Relaxed structures from a DFT study of the aqueous cleavage of the Si-N bond of Si(NH2)3-N(SiH3)2 (a cluster model of silicon nitride) by OH⁻; 3 further explicit waters

They can include metastable forms and fragments. Learned potentials proposed many of the starting structures.

The reactants' complex (19 H, 4 N, 4 O and 3 Si atoms, charge -1, singlet), relaxed in B3LYP-D4 in a continuum of water:
30
pbc="F F F"
N 0.574 1.22 1.174
Si -0.575 0.383 0.192
N -0.295 0.999 -1.398
N -0.299 -1.273 0.499
N -2.269 0.629 0.552
Si -3.065 2.024 -0.116
Si -3.041 -0.432 1.697
O 3.226 1.078 -0.04
O 1.341 -0.995 -2.84
O 2.522 -2.458 1.015
O 3.341 -1.332 -1.151
H 2.335 1.084 0.377
H 0.526 2.239 1.175
H -1.039 1.033 -2.092
H 0.349 1.777 -1.529
H 0.651 -1.629 0.634
H -0.888 -1.979 0.064
H -2.206 3.23 0.003
H -3.394 1.847 -1.555
H -4.33 2.268 0.618
H -3.223 -1.805 1.164
H -4.386 0.113 2.007
H -2.275 -0.526 2.966
H 0.677 0.895 2.135
H 0.785 -0.349 -2.354
H 2.133 -1.145 -2.234
H 2.889 -2.065 0.142
H 2.419 -3.405 0.845
H 4.212 -1.598 -1.479
H 3.303 0.171 -0.471

The products' complex (19 H, 4 N, 4 O and 3 Si atoms, charge -1, singlet), relaxed in B3LYP-D4 in a continuum of water:
30
pbc="F F F"
N 2.568 2.139 0.246
Si 1.524 0.789 0.525
N 2.454 -0.246 1.561
N 0.114 1.568 1.23
N -1.513 -1.19 0.036
Si -2.959 -0.409 -0.466
Si -1.289 -2.568 1.039
O 1.801 -2.539 -1.137
O -0.137 1.079 -2.74
O -0.922 3.095 -0.917
O 1.003 -0.089 -0.717
H 3.521 1.964 -0.067
H 2.194 2.958 -0.23
H 2.113 -1.194 1.711
H 2.807 0.131 2.439
H 0.289 2.143 2.055
H -0.663 0.941 1.44
H -4.111 -1.29 -0.143
H -3.183 0.899 0.207
H -2.949 -0.144 -1.93
H -0.109 -2.375 1.921
H -1.065 -3.832 0.283
H -2.5 -2.766 1.878
H 1.514 -1.588 -0.949
H -0.894 0.525 -2.983
H 0.306 0.599 -1.96
H -0.584 2.612 -0.115
H -0.723 2.468 -1.647
H -0.62 -0.771 -0.304
H 2.014 -2.908 -0.267

An intermediate (19 H, 4 N, 4 O and 3 Si atoms, charge -1, singlet), relaxed in B3LYP-D4 in a continuum of water:
30
pbc="F F F"
N -2.01 -0.678 0.814
Si -0.407 -0.107 0.478
N -0.051 -2.134 -0.207
N 0.946 -0.459 1.546
N -0.698 1.603 1.071
Si -0.196 2.883 0.036
Si -1.457 1.888 2.585
O -0.289 -2.315 -3.41
O 1.724 -0.923 -2.505
O 0.004 0.386 -1.054
O 3.185 -0.665 -0.264
H -2.78 -0.017 0.866
H -2.346 -1.602 0.56
H -0.349 -2.852 0.458
H -0.53 -2.32 -1.093
H 1.056 -1.403 1.912
H 2.465 -0.528 0.4
H -0.976 3.026 -1.224
H 1.247 2.856 -0.321
H -0.407 4.169 0.77
H -1.041 0.881 3.599
H -1.109 3.232 3.12
H -2.948 1.835 2.529
H 0.942 -2.293 -0.39
H 2.07 -0.338 -3.194
H -1.003 -1.675 -3.544
H 2.69 -0.769 -1.129
H 0.672 -0.129 -1.619
H 1.095 0.204 2.303
H 0.503 -1.758 -3.094

An intermediate (19 H, 4 N, 4 O and 3 Si atoms, charge -1, singlet), relaxed in B3LYP-D4 in a continuum of water:
30
pbc="F F F"
N 0.35 -1.705 0.707
Si 0.259 -0.035 -0.109
N 0.376 -0.801 -1.674
N -1.254 0.314 0.769
N 1.757 0.637 0.645
Si 3.044 -0.401 1.123
Si 1.844 2.343 0.896
O -0.013 1.587 -0.948
O -3.304 -0.619 -0.747
O -2.382 1.628 -2.284
O -1.954 -3.067 0.068
H 0.431 -1.69 1.724
H 1.077 -2.334 0.367
H 0.137 -0.316 -2.533
H 0.309 -1.808 -1.782
H -1.459 1.302 0.912
H -1.367 -0.171 1.658
H 2.84 -1.091 2.428
H 4.295 0.396 1.264
H 3.321 -1.455 0.112
H 0.611 2.922 1.486
H 2.924 2.595 1.898
H 2.223 3.156 -0.293
H 0.637 1.746 -1.646
H -4.13 -0.454 -0.269
H -2.566 -0.256 -0.145
H -1.512 1.64 -1.802
H -2.846 0.866 -1.881
H -2.542 -2.36 -0.261
H -1.107 -2.57 0.318
